Relaxed structures from a DFT study of these cases:
- W on In's site with added H near the interface of amorphous HfO2 on amorphous In3GaZn2O8
- W on In's site near the interface of amorphous HfO2 on amorphous In3GaZn2O8

They can include metastable forms and reference structures, such as a clean host or a free molecule. Learned potentials proposed many of the starting structures, and made any amorphous part.

A periodic cell (Ga10Hf40In29O160WZn20, charge +1), relaxed in HSE06:
260
Lattice="11 0 0 0 11 0 0 0 26.6804" pbc="T T T"
In 1.746 9.239 0.234
O 4.379 5.783 0.331
O 5.096 0.028 0.488
Ga 0.853 4.083 0.747
O 3.501 8.289 0.716
O 10.543 5.415 0.929
In 9.671 1.816 0.966
Zn 5.165 1.882 1.072
O 0.426 7.814 1.127
O 7.067 5.301 1.44
Zn 6.933 7.375 1.397
O 7.433 9.693 1.48
O 8.879 7.37 1.562
In 1.986 0.96 1.821
In 9.623 9.419 1.791
O 0.723 10.26 1.848
O 0.657 2.583 1.916
O 1.978 5.09 1.935
In 4.923 9.524 1.923
In 3.698 6.544 2.108
Zn 7.258 0.413 2.348
O 3.63 2.163 2.382
In 8.94 5.286 2.358
Ga 0.765 6.471 2.393
O 9.264 0.419 2.521
O 6.49 2.279 2.536
Zn 5.977 4.124 2.462
O 9.22 3.219 2.768
O 5.429 7.638 2.76
O 3.17 10.438 2.832
Zn 3.057 3.824 3.185
O 2.146 7.38 3.269
O 4.64 5.045 3.441
In 1.553 9.299 3.581
O 5.798 10.698 3.578
O 10.536 5.992 3.663
Zn 4.236 0.858 3.806
O 10.284 9.098 3.867
Zn 7.842 2.431 3.979
In 0.037 3.312 3.998
O 7.945 5.648 4.237
O 0.623 1.272 4.393
In 9.972 0.054 4.609
In 5.835 6.593 4.632
O 1.89 3.98 4.676
In 9.319 7.397 4.711
O 7.356 8.1 4.935
O 8.056 0.667 4.992
In 6.665 9.933 5.333
O 3.51 1.309 5.49
O 9.808 3.651 5.628
O 3.864 6.92 5.606
O 1.92 9.532 5.592
O 7.109 3.094 5.685
Ga 8.135 4.663 5.834
In 2.646 5.245 6.104
In 1.579 0.976 6.244
O 6.366 5.514 6.32
Ga 3.322 8.51 6.32
O 4.783 9.677 6.374
O 10.076 7.9 6.586
O 10.724 10.873 6.653
Zn 5.542 3.623 6.834
Ga 4.322 0.411 6.871
In 7.663 1.448 6.972
Zn 0.578 9.063 7.111
O 7.417 10.388 7.239
O 1.008 5.38 7.336
O 5.598 1.591 7.406
O 3.865 4.294 7.434
O 8.858 5.32 7.454
In 10.589 3.877 7.633
O 2.83 0.247 7.92
O 0.899 2.166 7.919
O 2.365 8.165 7.883
Ga 9.288 7.03 7.951
O 9.136 2.277 8.101
Zn 6.548 6.051 8.12
In 10.404 0.568 8.615
Zn 1.467 6.585 8.743
O 7.68 7.571 8.747
O 6.386 4.096 8.786
In 7.078 9.64 9.09
O 0.566 9.724 9.176
Zn 5.471 1.448 9.399
Zn 2.162 2.011 9.389
O 10.553 7.063 9.361
In 4.346 4.56 9.466
In 2.75 9.865 9.505
O 5.355 6.47 9.681
O 5.098 10.508 9.744
O 7.323 1.354 9.782
In 8.068 3.41 9.764
O 10.065 4.265 9.786
O 9.03 10.108 9.771
O 4.028 2.564 9.885
O 2.713 5.809 10.083
Ga 10.34 8.835 10.3
O 10.509 1.183 10.575
In 3.82 7.584 10.645
O 2.425 0.526 10.766
Ga 9.811 5.901 10.798
In 6.944 7.019 11.002
O 1.677 3.124 11.114
O 8.006 5.285 11.171
O 6.697 9.06 11.158
In 8.578 0.703 11.28
O 9.132 7.668 11.308
O 1.312 7.538 11.457
In 10.691 3.037 11.642
Ga 5.455 10.371 11.6
O 8.603 2.773 11.815
Zn 0.868 0.306 11.881
In 3.599 2.106 11.924
In 1.991 5.026 11.946
O 3.959 4.251 12.08
O 10.845 5.251 12.202
O 10.816 9.541 12.174
O 5.539 1.109 12.29
O 5.168 6.89 12.424
O 2.384 9.602 12.772
Zn 8.062 4.257 12.948
In 8.918 8.835 13.033
O 7.989 10.728 12.974
W 1.203 8.294 13.053
O 10.884 1.452 13.16
Ga 4.931 5.229 13.242
O 5.148 9.937 13.473
O 2.722 1.299 13.596
O 2.088 6.57 13.567
O 6.354 4.224 13.758
O 1.207 3.965 13.911
O 10.606 7.625 13.896
Zn 5.722 8.1 13.923
O 7.591 7.684 14.014
Zn 3.307 10.534 14.242
Hf 6.347 0.505 14.252
O 9.231 4.693 14.421
Hf 0.074 5.594 14.437
Hf 1.205 2.118 14.681
Zn 9.81 0.801 14.755
O 4.298 5.363 14.993
O 1.859 8.508 14.979
O 5.207 1.986 15.111
O 8.071 0.5 15.372
O 0.491 10.993 15.39
Zn 8.265 6.747 15.535
Hf 3.066 6.949 15.579
O 4.797 8.068 15.624
O 10.427 2.52 15.653
Hf 5.803 3.948 15.756
O 1.503 5.73 16.038
O 5.795 10.762 16.093
O 3.091 10.704 16.176
O 2.442 2.386 16.261
O 7.482 2.853 16.348
O 10.022 6.021 16.261
Hf 9.232 3.941 16.445
O 6.958 5.479 16.379
Hf 1.309 9.773 16.677
Hf 4.284 1.242 16.833
O 7.626 7.985 17.021
Hf 5.777 8.965 17.176
Hf 7.783 0.977 17.324
O 4.654 3.438 17.319
O 2.525 7.774 17.431
O 10.796 8.323 17.415
O 0.071 4.13 17.654
O 9.47 10.722 17.651
Hf 0.598 6.432 17.755
Hf 1.958 3.351 17.932
O 8.604 4.692 18.229
O 5.918 1.306 18.267
O 9.206 2.103 18.265
Hf 9.014 8.85 18.335
Hf 7.06 6.063 18.352
O 5.295 7.418 18.395
O 4.469 9.928 18.494
O 7.196 10.074 18.476
O 1.288 10.719 18.481
O 3.343 1.926 18.668
O 2.146 5.169 18.796
O 0.873 2.161 19.149
Hf 10.469 0.584 19.246
O 5.955 4.847 19.32
Hf 5.222 3.029 19.427
Hf 3.582 8.159 19.385
Hf 10.008 3.698 19.469
O 8.334 7.232 19.488
O 10.65 5.891 19.553
O 1.457 7.723 19.786
O 10.002 9.529 19.989
Hf 5.88 10.718 20.02
Hf 2.486 0.699 20.086
O 6.81 2.462 20.481
O 4.505 1.059 20.704
O 9.806 1.954 20.716
O 8.677 4.541 20.745
Hf 1.508 5.793 20.695
O 3.611 6.6 20.674
O 2.703 9.726 20.728
O 5.068 9.062 20.889
O 0.631 0.207 21.008
O 4.303 3.712 21.148
O 0.446 4.012 21.067
Hf 9.279 6.377 21.165
Hf 0.691 9.097 21.209
O 7.318 10.659 21.359
O 2.293 1.951 21.711
O 0.09 6.996 21.92
Hf 7.46 3.494 21.989
Hf 0.306 2.16 22.082
O 8.02 7.649 22.099
Hf 4.402 5.514 22.231
O 6.417 5.23 22.394
Hf 4.149 2.171 22.641
O 2.265 5.65 22.567
Hf 3.905 9.148 22.582
Hf 8.197 9.562 22.668
O 1.963 8.58 22.822
O 10.213 9.424 22.797
O 4.213 0.046 23.096
O 8.87 5.411 23.093
O 6.191 2.372 23.25
O 8.889 2.651 23.269
O 4.807 7.39 23.267
O 4.05 4.071 23.637
O 0.599 0.695 23.713
O 0.426 3.265 23.819
Hf 7.274 6.616 23.809
Hf 1.357 6.89 23.847
O 8.63 10.949 24.243
O 7.286 8.677 24.276
O 3.219 1.841 24.538
Hf 9.727 4.239 24.549
Hf 7.546 1.734 24.674
Hf 10.514 10.274 24.689
O 3.764 9.218 24.839
O 6.16 0.217 24.912
O 10.948 5.926 24.926
O 5.774 5.827 25.002
O 2.824 6.333 25.067
Hf 4.153 0.137 25.229
Hf 1.181 1.929 25.24
O 0.593 8.525 25.237
O 8.056 3.537 25.482
O 8.424 6.285 25.497
Hf 3.877 4.354 25.607
Hf 4.51 7.412 25.59
Hf 7.302 9.932 26.083
O 10.87 0.6 26.186
O 10.611 3.146 26.218
O 9.31 9.185 26.224
O 2.192 3.512 26.28
Zn 6.781 4.714 26.309
O 5.307 3.194 26.372
Hf 10.039 7.136 26.372
O 2.406 0.293 26.459
O 7.973 0.988 26.626
O 6.059 8.326 26.573

A periodic cell (Ga10Hf40In29O160WZn20, charge +2, net moment 1 μB), relaxed in HSE06:
260
Lattice="11 0 0 0 11 0 0 0 26.6804" pbc="T T T"
O 4.341 5.777 0.343
In 1.707 9.232 0.253
O 5.043 0.011 0.527
Ga 0.829 4.059 0.745
O 3.458 8.279 0.744
In 9.654 1.799 0.933
O 10.51 5.386 0.936
Zn 5.047 1.864 1.065
O 0.397 7.782 1.142
O 7.024 5.307 1.446
Zn 6.91 7.4 1.418
O 7.424 9.645 1.476
O 8.858 7.341 1.648
In 9.613 9.387 1.784
In 1.906 0.933 1.896
O 0.594 2.581 1.922
In 4.856 9.503 1.948
O 0.702 10.207 1.913
O 1.941 5.047 1.971
In 3.653 6.527 2.111
Zn 7.206 0.423 2.212
In 8.887 5.243 2.35
O 3.553 2.147 2.41
Zn 5.868 4.112 2.355
Ga 0.724 6.434 2.399
O 9.233 0.401 2.467
O 6.403 2.27 2.516
O 9.169 3.202 2.828
O 5.382 7.615 2.777
O 3.118 10.408 2.932
Zn 3.003 3.804 3.237
O 2.106 7.315 3.313
O 4.603 5.022 3.468
O 5.776 10.695 3.549
O 10.511 5.894 3.674
In 1.549 9.23 3.678
Zn 4.23 0.859 3.801
Zn 7.718 2.43 3.939
O 10.27 9.095 3.91
In 10.994 3.389 4.005
O 0.638 1.316 4.331
O 7.928 5.599 4.299
In 9.95 0.126 4.479
In 5.808 6.532 4.625
In 9.24 7.373 4.622
O 1.872 3.94 4.779
O 8.011 0.661 4.914
O 7.282 8.056 4.924
In 6.618 9.905 5.292
O 3.486 1.333 5.48
O 7.093 3.09 5.704
O 9.833 3.638 5.738
O 3.911 6.91 5.736
O 1.853 9.288 5.758
Ga 8.14 4.624 5.896
In 2.699 5.235 6.147
In 1.537 1.12 6.216
O 6.357 5.491 6.396
O 4.755 9.7 6.397
O 10.638 0.024 6.544
O 9.945 7.786 6.532
Ga 3.351 8.469 6.533
Ga 4.285 0.433 6.862
In 7.68 1.383 6.861
Zn 5.542 3.597 6.906
Zn 0.258 9.147 6.901
O 7.453 10.323 7.183
O 5.627 1.531 7.39
O 1.09 5.507 7.383
O 3.89 4.304 7.536
In 10.703 3.988 7.647
O 8.804 5.175 7.608
O 2.781 0.337 7.891
O 0.827 2.219 7.918
Zn 6.231 6.35 8.017
Ga 9.247 6.942 7.957
O 8.871 2.113 8.334
O 2.855 8.104 8.306
In 10.383 0.585 8.594
O 7.648 7.521 8.704
Zn 1.522 6.681 8.85
O 0.498 9.695 8.838
O 6.272 3.71 8.973
In 7.299 9.581 9.07
O 10.557 7.042 9.284
Zn 5.687 1.799 9.352
Zn 2.106 2.013 9.4
In 2.506 9.932 9.436
In 8.187 3.731 9.619
In 4.291 4.491 9.616
O 5.377 6.378 9.721
O 10.21 4.307 9.759
O 9.175 10.105 9.77
O 3.982 2.449 9.876
O 6.666 0.367 10.1
O 2.71 5.824 10.232
Ga 10.562 8.825 10.304
O 4.303 9.47 10.432
O 10.487 1.201 10.557
O 2.265 0.508 10.743
In 3.847 7.503 10.729
Ga 9.919 5.989 10.803
O 1.4 8.067 10.972
O 1.676 3.09 11.117
O 8.112 5.334 11.124
In 6.996 7.019 11.064
O 6.797 9.013 11.094
In 8.527 0.678 11.188
O 9.252 7.718 11.275
O 8.461 2.764 11.545
In 10.649 3.05 11.587
Ga 5.554 10.355 11.553
In 3.562 1.991 11.917
Zn 0.81 0.389 11.989
O 4.045 4.18 12.015
In 2.043 4.899 12.072
O 10.898 5.245 12.165
O 10.892 9.629 12.185
O 5.433 1.079 12.34
O 5.175 6.883 12.406
O 2.739 9.406 12.803
Zn 8.082 4.186 12.888
W 1.334 8.341 12.921
In 9.027 8.861 13.028
O 8.045 10.759 12.952
O 10.776 1.587 13.159
Ga 4.951 5.204 13.218
O 2.126 6.584 13.435
O 2.576 1.17 13.533
O 5.322 9.914 13.512
O 6.393 4.226 13.721
O 10.698 7.583 13.766
O 1.249 3.976 13.918
O 7.656 7.624 13.891
Zn 5.794 8.085 13.943
Hf 6.364 0.502 14.251
O 9.264 4.635 14.341
Zn 3.383 10.492 14.269
Hf 0.067 5.636 14.399
Zn 9.78 0.826 14.74
Hf 1.184 2.118 14.707
O 4.298 5.365 14.943
O 1.861 8.55 14.99
O 5.173 1.988 15.084
O 0.481 0.046 15.372
O 8.079 0.445 15.383
Zn 8.246 6.764 15.501
Hf 3.057 6.998 15.549
O 4.819 8.073 15.613
O 10.429 2.521 15.677
Hf 5.801 3.937 15.727
O 1.487 5.781 15.987
O 5.809 10.803 16.131
O 2.45 2.418 16.245
O 9.993 6.019 16.204
O 3.095 10.73 16.179
O 7.481 2.83 16.298
O 6.968 5.468 16.346
Hf 9.22 3.951 16.411
Hf 1.296 9.789 16.63
Hf 4.298 1.259 16.835
O 7.622 7.994 16.984
Hf 5.774 8.976 17.18
Hf 7.773 0.959 17.321
O 4.694 3.433 17.311
O 2.544 7.754 17.428
O 10.795 8.315 17.394
O 0.061 4.15 17.633
O 9.466 10.71 17.646
Hf 0.6 6.431 17.733
Hf 1.937 3.347 17.931
O 8.591 4.679 18.206
O 5.918 1.304 18.288
O 9.188 2.089 18.267
Hf 7.046 6.053 18.331
Hf 9.013 8.837 18.319
O 5.302 7.417 18.389
O 4.462 9.92 18.506
O 7.193 10.06 18.483
O 1.285 10.718 18.47
O 3.337 1.939 18.668
O 2.135 5.165 18.78
O 0.851 2.159 19.135
Hf 10.461 0.572 19.238
O 5.955 4.846 19.326
Hf 5.221 3.027 19.43
Hf 3.575 8.144 19.374
Hf 9.991 3.687 19.451
O 10.636 5.886 19.54
O 8.318 7.218 19.468
O 1.445 7.711 19.773
O 9.994 9.51 19.981
Hf 5.874 10.709 20.026
Hf 2.481 0.68 20.068
O 6.794 2.455 20.502
O 4.492 1.04 20.71
O 9.8 1.944 20.713
O 8.666 4.525 20.742
Hf 1.49 5.783 20.683
O 3.596 6.587 20.672
O 2.692 9.707 20.725
O 5.063 9.052 20.9
O 0.625 0.195 20.999
O 0.437 4 21.055
Hf 9.261 6.365 21.145
O 4.29 3.697 21.152
Hf 0.679 9.083 21.195
O 7.31 10.655 21.371
O 2.285 1.932 21.705
O 0.07 6.98 21.913
Hf 7.449 3.487 22
Hf 0.303 2.147 22.068
O 8.001 7.628 22.098
Hf 4.377 5.494 22.227
O 6.392 5.215 22.401
Hf 4.132 2.148 22.642
O 2.244 5.636 22.562
Hf 3.886 9.133 22.577
Hf 8.179 9.54 22.666
O 1.94 8.564 22.821
O 10.192 9.412 22.795
O 4.195 0.026 23.113
O 8.84 5.385 23.1
O 6.174 2.355 23.269
O 8.865 2.625 23.282
O 4.782 7.377 23.279
O 4.026 4.048 23.64
O 0.585 0.67 23.72
O 0.41 3.24 23.817
Hf 7.246 6.595 23.804
Hf 1.335 6.874 23.835
O 7.265 8.653 24.277
O 8.601 10.916 24.271
Hf 9.708 4.205 24.539
O 3.198 1.816 24.555
Hf 7.519 1.71 24.681
Hf 10.5 10.247 24.682
O 6.127 0.196 24.947
O 10.918 5.909 24.922
O 3.72 9.197 24.856
O 5.743 5.81 25.008
O 2.796 6.309 25.07
Hf 4.12 0.108 25.246
Hf 1.167 1.901 25.244
O 0.572 8.501 25.25
O 8.041 3.505 25.503
O 8.388 6.272 25.519
Hf 3.845 4.349 25.604
Hf 4.478 7.397 25.59
Hf 7.287 9.886 26.072
O 10.849 0.566 26.195
O 10.593 3.123 26.211
O 9.292 9.14 26.236
O 2.165 3.502 26.281
Zn 6.78 4.719 26.298
O 5.271 3.22 26.432
Hf 10.023 7.1 26.368
O 2.377 0.283 26.506
O 6.024 8.31 26.574
O 7.93 0.962 26.66

A periodic cell (Ga10Hf40In29O160WZn20, net moment 1 μB), relaxed in HSE06:
260
Lattice="11 0 0 0 11 0 0 0 26.6804" pbc="T T T"
In 1.744 9.242 0.237
O 4.376 5.785 0.327
O 5.094 0.026 0.489
O 3.499 8.29 0.711
Ga 0.851 4.084 0.751
O 10.538 5.414 0.926
In 9.663 1.818 0.966
Zn 5.161 1.879 1.08
O 0.423 7.812 1.123
O 7.065 5.297 1.436
Zn 6.927 7.372 1.398
O 7.43 9.697 1.48
O 8.873 7.368 1.559
In 1.978 0.96 1.835
In 9.619 9.418 1.788
O 0.72 10.257 1.847
O 0.655 2.586 1.917
O 1.973 5.09 1.939
In 4.918 9.522 1.925
In 3.692 6.541 2.105
Zn 7.256 0.404 2.377
O 3.626 2.162 2.393
In 8.936 5.28 2.357
Ga 0.76 6.473 2.394
O 9.264 0.417 2.516
O 6.493 2.275 2.535
Zn 5.981 4.119 2.462
O 9.219 3.214 2.763
O 5.422 7.633 2.754
O 3.163 10.434 2.834
Zn 3.056 3.824 3.205
O 2.141 7.386 3.259
O 4.639 5.041 3.429
In 1.543 9.3 3.59
O 5.788 10.689 3.583
O 10.527 5.991 3.658
Zn 4.226 0.849 3.819
O 10.274 9.092 3.856
Zn 7.844 2.435 3.985
In 0.041 3.301 4.008
O 7.929 5.632 4.232
O 0.635 1.257 4.376
In 9.966 0.052 4.606
In 5.816 6.58 4.637
O 1.886 3.992 4.689
In 9.301 7.391 4.701
O 7.337 8.089 4.913
O 8.041 0.656 4.975
In 6.652 9.918 5.344
O 3.499 1.299 5.498
O 9.793 3.625 5.621
O 3.85 6.905 5.594
O 1.906 9.517 5.6
O 7.09 3.082 5.684
Ga 8.114 4.65 5.835
In 2.636 5.238 6.151
In 1.565 0.954 6.254
O 6.344 5.501 6.324
Ga 3.308 8.489 6.33
O 4.766 9.664 6.364
O 10.039 7.899 6.567
O 10.699 10.871 6.625
Ga 4.312 0.397 6.88
Zn 5.53 3.606 6.875
In 7.656 1.434 6.965
Zn 0.554 9.04 7.117
O 7.418 10.375 7.238
O 5.593 1.573 7.409
O 8.838 5.306 7.433
O 1.002 5.357 7.372
O 3.863 4.303 7.481
In 10.571 3.863 7.643
O 2.823 0.231 7.922
O 0.887 2.147 7.915
Ga 9.228 7.032 7.928
O 2.358 8.112 7.877
O 9.123 2.258 8.099
Zn 6.502 6.029 8.134
In 10.383 0.526 8.615
O 7.625 7.569 8.722
O 6.372 4.058 8.8
Zn 1.423 6.573 8.805
O 0.575 9.734 9.094
In 7.116 9.661 9.118
O 10.48 7.008 9.298
Zn 5.475 1.427 9.411
Zn 2.144 1.976 9.393
In 4.325 4.538 9.532
In 2.733 9.835 9.504
O 5.347 6.43 9.711
O 7.333 1.274 9.777
In 8.056 3.373 9.774
O 10.05 4.239 9.778
O 9.088 10.058 9.791
O 5.078 10.498 9.752
O 4.016 2.528 9.883
O 2.687 5.82 10.15
Ga 10.485 8.767 10.352
O 10.515 1.198 10.557
In 3.827 7.582 10.66
O 2.404 0.489 10.778
Ga 9.808 5.907 10.786
In 6.967 7.024 11
O 1.685 3.094 11.12
O 8.002 5.265 11.155
O 0.991 7.756 11.207
O 6.687 9.063 11.155
In 8.615 0.653 11.285
O 9.111 7.654 11.315
In 10.675 3.05 11.611
Ga 5.446 10.362 11.608
O 8.579 2.743 11.808
Zn 0.844 0.332 11.896
In 3.584 2.065 11.926
In 2.001 4.979 11.991
O 3.993 4.221 12.062
O 10.839 5.224 12.182
O 10.787 9.655 12.236
O 5.523 1.106 12.288
O 5.192 6.892 12.428
O 2.597 9.441 12.732
Zn 8.074 4.255 12.933
W 1.224 8.327 12.967
O 7.984 10.725 12.986
In 8.977 8.825 13.054
O 10.873 1.513 13.158
Ga 4.941 5.23 13.229
O 2.069 6.586 13.494
O 5.194 9.943 13.499
O 2.692 1.234 13.591
O 6.369 4.235 13.758
O 1.25 3.984 13.903
O 10.623 7.574 13.882
Zn 5.743 8.1 13.926
O 7.61 7.714 14.034
Hf 6.363 0.51 14.24
Zn 3.293 10.463 14.259
O 9.22 4.723 14.418
Hf 0.074 5.63 14.416
Zn 9.808 0.846 14.725
Hf 1.217 2.139 14.675
O 4.301 5.389 14.975
O 1.884 8.588 15.037
O 5.215 2.005 15.103
O 0.492 0.076 15.419
O 8.088 0.522 15.373
Zn 8.284 6.753 15.526
O 10.44 2.565 15.643
Hf 3.055 7.001 15.555
O 4.81 8.087 15.633
Hf 5.806 3.97 15.745
O 1.507 5.767 16.018
O 5.824 10.789 16.112
O 3.103 10.739 16.201
O 2.461 2.42 16.252
O 10.028 6.03 16.271
O 7.486 2.87 16.353
Hf 9.238 3.965 16.433
O 6.966 5.494 16.382
Hf 1.3 9.81 16.648
Hf 4.301 1.266 16.821
O 7.638 7.994 17.029
Hf 5.793 8.978 17.176
Hf 7.79 0.987 17.318
O 4.672 3.456 17.324
O 10.812 8.334 17.422
O 2.559 7.737 17.46
O 0.083 4.145 17.655
Hf 0.615 6.443 17.742
O 9.483 10.726 17.65
Hf 1.965 3.359 17.93
O 8.612 4.696 18.233
O 5.926 1.317 18.274
O 9.217 2.103 18.269
Hf 9.028 8.855 18.333
Hf 7.069 6.072 18.351
O 5.32 7.43 18.407
O 4.484 9.925 18.508
O 7.212 10.086 18.486
O 1.299 10.727 18.5
O 3.351 1.939 18.668
O 2.155 5.168 18.804
Hf 10.479 0.587 19.245
O 0.877 2.171 19.151
O 5.968 4.857 19.332
Hf 5.23 3.039 19.421
Hf 3.589 8.158 19.369
Hf 10.016 3.702 19.46
O 8.347 7.237 19.49
O 10.661 5.898 19.555
O 1.462 7.73 19.797
O 10.006 9.536 19.997
Hf 5.892 10.728 20.021
Hf 2.494 0.701 20.077
O 6.815 2.469 20.485
O 4.512 1.066 20.706
O 9.814 1.958 20.719
O 8.689 4.542 20.749
Hf 1.513 5.799 20.69
O 3.62 6.608 20.675
O 2.716 9.729 20.732
O 5.091 9.075 20.907
O 0.641 0.214 21.014
O 4.308 3.718 21.148
O 0.451 4.019 21.071
Hf 9.289 6.379 21.159
Hf 0.7 9.105 21.206
O 7.33 10.675 21.365
O 2.301 1.958 21.709
O 0.093 6.999 21.927
Hf 7.466 3.501 21.988
Hf 0.316 2.167 22.077
O 8.027 7.65 22.099
Hf 4.405 5.519 22.227
O 6.42 5.236 22.394
Hf 4.151 2.175 22.637
O 2.27 5.656 22.566
Hf 3.912 9.155 22.576
Hf 8.203 9.564 22.664
O 1.967 8.585 22.824
O 10.218 9.428 22.8
O 4.212 0.053 23.1
O 8.87 5.412 23.095
O 6.193 2.378 23.252
O 8.89 2.655 23.271
O 4.81 7.394 23.272
O 4.052 4.075 23.636
O 0.604 0.698 23.717
O 0.427 3.267 23.821
Hf 7.275 6.62 23.807
Hf 1.357 6.896 23.84
O 8.631 10.951 24.241
O 7.289 8.681 24.274
O 3.219 1.848 24.541
Hf 9.727 4.241 24.549
Hf 7.548 1.735 24.67
Hf 10.516 10.278 24.688
O 3.766 9.223 24.84
O 6.158 0.22 24.913
O 10.948 5.93 24.924
O 5.775 5.828 25.001
O 2.823 6.337 25.064
Hf 4.152 0.142 25.23
Hf 1.18 1.93 25.244
O 0.593 8.53 25.238
O 8.056 3.537 25.484
O 8.423 6.287 25.496
Hf 3.874 4.355 25.605
Hf 4.509 7.414 25.585
Hf 7.3 9.935 26.084
O 10.869 0.602 26.188
O 10.61 3.146 26.219
O 9.308 9.186 26.224
O 2.188 3.519 26.28
Zn 6.777 4.711 26.307
O 5.3 3.194 26.379
Hf 10.037 7.136 26.371
O 2.405 0.299 26.464
O 7.974 0.988 26.619
O 6.059 8.325 26.57
